Na2HfZr3N6 (Cm)

This crystal was derived from NaHf2N3 (P-3m1; itself a constructed crystal) by replacing 75% of the Hf by Zr in an ordered pattern.

The DFT code relaxed the cell in r2SCAN, with the DFT code's soft PAW datasets, plane waves to 500 eV, Gaussian smearing of 0.02 eV. That geometry also served for the hybrid HSE06. A copy was also relaxed with PBEsol.

Computing times, on virtual CPUs of a shared AMD EPYC server
Method | k-points | One run
r2SCAN | 8×8×8 | 3.8 min on 1 CPU
PBEsol | 8×8×8 | 2.7 min on 1 CPU
HSE06 | 5×5×5 | 1.7 min on 2 CPUs
One run is the wall time to compute the 12-atom cell from scratch, at fixed geometry with those k-points, plus any analysis of its bands, orbitals and charges, which differs between methods.

A static permittivity above about 25 can be sensitive to the pseudopotential for Hf. Programs then differ by 10 to 40%, and two that agree can share an error.

data_Na2HfZr3N6
_symmetry_space_group_name_H-M 'Cm'
_symmetry_Int_Tables_number 8
_cell_length_a 17.602
_cell_length_b 3.268
_cell_length_c 5.661
_cell_angle_alpha 90
_cell_angle_beta 108.76
_cell_angle_gamma 90
loop_
_atom_site_label
_atom_site_fract_x
_atom_site_fract_y
_atom_site_fract_z
N1 0.2504 0 0.2526
N2 0.7505 0 0.7484
N3 0.3943 0 0.0584
N4 0.8939 0 0.563
N5 0.6057 0 0.9385
N6 0.1053 0 0.4392
Na1 0.9996 0 0.9983
Na2 0.5 0 0.5012
Zr1 0.1644 0 0.8308
Zr2 0.6642 0 0.3311
Zr3 0.8366 0 0.1702
Hf1 0.3352 0 0.6683

Property | r2SCAN | HSE06 | PBEsol
Band gap (eV) | 2.23 | 2.85 | 1.79
Formation energy (eV/atom) | −1.618 | n/a | −1.490
Volume per atom (Å³) | 12.85 | n/a | 12.65
Mean static permittivity | 35.6 | n/a | 34.6

In r2SCAN the gap is nearly direct in this ordered cell; the valence edge is mainly N p; the conduction edge is mainly Zr d and N p.

At 0 K, r2SCAN finds no imaginary vibration at the zone centre.